Relaxed structures: Fm-3m NdS(100) on Pmna PdP2O6(010)

3 cells of NdS(100) on 1 of PdP2O6(010), with [011] along [001]; the film is strained by +3.1% and +2.3% in the plane and −0.5% along its normal. The learned potential PET-MAD placed the film on the substrate, for up to three pairs of terminations. DFT then relaxed up to 6 Å on each side of the interface, with the rest of the substrate held and the rest of the film rigid, and the same atoms of each slab alone.

The interface (15 Nd, 60 O, 20 P, 10 Pd and 15 S atoms), relaxed in r2SCAN+rVV10:
120
Lattice="4.148 0 0 0 12.543 0 0 0 51.84" pbc="T T F"
O 3.577 1.114 6.603
O 1.051 3.144 6.738
O 2.644 5.205 6.676
P 0.037 2.129 7.452
P 2.053 4.141 7.483
O 3.125 3.135 8.118
O 0.863 1.599 8.66
O 1.225 4.637 8.705
Pd 0.08 0.106 9.612
Pd 2.007 6.159 9.605
O 2.776 7.687 10.742
O 3.34 1.437 10.847
O 3.44 11.132 10.75
O 2.895 4.84 10.863
O 1.035 9.409 11.146
O 1.038 3.137 11.178
P 2.069 8.413 11.841
P 0.002 10.401 11.844
P 4.144 2.166 11.883
P 2.08 4.105 11.886
O 3.108 9.408 12.536
O 3.111 3.134 12.617
O 0.767 1.421 12.921
O 1.307 4.851 12.921
O 1.307 7.692 12.921
O 0.767 11.122 12.921
Pd 0 0 14.098
Pd 2.074 6.271 14.098
O 3.381 1.421 15.275
O 2.841 4.851 15.275
O 2.841 7.692 15.275
O 3.381 11.122 15.275
O 1.037 3.136 15.623
O 1.037 9.407 15.623
P 0 2.156 16.326
P 2.074 4.116 16.326
P 2.074 8.427 16.326
P 0 10.387 16.326
O 3.111 3.136 17.029
O 3.111 9.407 17.029
O 0.767 1.421 17.377
O 1.307 4.851 17.377
O 1.307 7.692 17.377
O 0.767 11.122 17.377
Pd 0 0 18.554
Pd 2.074 6.271 18.554
O 3.381 1.421 19.731
O 2.841 4.851 19.731
O 2.841 7.692 19.731
O 3.381 11.122 19.731
O 1.037 3.136 20.079
O 1.037 9.407 20.079
P 0 2.156 20.782
P 2.074 4.116 20.782
P 2.074 8.427 20.782
P 0 10.387 20.782
O 3.111 3.136 21.485
O 3.111 9.407 21.485
O 0.767 1.421 21.833
O 1.307 4.851 21.833
O 1.307 7.692 21.833
O 0.767 11.122 21.833
Pd 0 0 23.01
Pd 2.074 6.271 23.01
O 3.388 1.404 24.21
O 2.831 4.867 24.211
O 2.832 7.677 24.204
O 3.388 11.138 24.204
O 1.036 3.134 24.52
O 1.034 9.407 24.507
P 0.007 2.157 25.249
P 2.064 4.112 25.249
P 2.059 8.428 25.247
P 0.01 10.386 25.248
O 3.108 9.407 25.947
O 3.11 3.134 25.953
O 0.762 1.468 26.342
O 1.307 4.8 26.341
O 1.287 7.726 26.316
O 0.781 11.086 26.32
Pd 0.007 0.042 27.551
Pd 2.054 6.227 27.55
O 2.763 7.581 28.906
O 3.436 11.236 28.908
O 1.021 9.403 29.183
P 2.043 8.408 29.9
P 0.003 10.403 29.9
O 3.094 9.408 30.558
O 1.358 7.736 31.062
O 0.692 11.069 31.063
S 3.102 1.039 33.3
S 3.116 5.193 33.299
Nd 1.045 7.295 33.294
Nd 1.025 11.482 33.297
Nd 1.036 3.115 33.546
S 3.11 9.387 33.51
Nd 3.11 1.073 36.231
Nd 3.111 5.156 36.23
S 1.038 7.284 36.205
S 1.035 11.487 36.206
S 1.036 3.114 36.277
Nd 3.11 9.385 36.309
S 3.11 1.023 39.089
Nd 1.036 3.114 39.089
S 3.11 5.204 39.089
Nd 1.036 7.295 39.089
S 3.11 9.385 39.089
Nd 1.036 11.476 39.089
Nd 3.112 1.029 42.029
S 1.035 3.119 42.006
Nd 3.112 5.21 42.029
S 1.035 7.3 42.006
Nd 3.112 9.391 42.029
S 1.035 11.481 42.006
Nd 1.035 3.119 44.811
Nd 1.035 7.3 44.811
Nd 1.035 11.481 44.811
S 3.111 1.028 45.057
S 3.111 5.21 45.057
S 3.111 9.39 45.057

The strained slab of Fm-3m NdS(100) alone (15 Nd and 15 S atoms), relaxed in r2SCAN+rVV10:
30
Lattice="4.148 0 0 0 12.543 0 0 0 25.6" pbc="T T F"
S 3.124 1.012 6.972
S 3.124 5.193 6.972
S 3.124 9.374 6.972
Nd 1.05 3.103 7.302
Nd 1.05 7.283 7.302
Nd 1.05 11.465 7.302
Nd 3.124 1.01 9.929
Nd 3.124 5.192 9.929
Nd 3.125 9.372 9.929
S 1.05 3.101 10.009
S 1.051 7.282 10.009
S 1.051 11.463 10.009
S 3.126 1.008 12.8
Nd 1.052 3.098 12.8
S 3.126 5.189 12.8
Nd 1.052 7.279 12.8
S 3.126 9.37 12.8
Nd 1.052 11.46 12.8
Nd 3.128 1.014 15.74
S 1.051 3.104 15.717
Nd 3.128 5.195 15.74
S 1.051 7.285 15.717
Nd 3.128 9.376 15.74
S 1.051 11.466 15.717
Nd 1.051 3.104 18.522
Nd 1.051 7.285 18.522
Nd 1.051 11.466 18.522
S 3.127 1.013 18.768
S 3.127 5.194 18.768
S 3.127 9.375 18.768
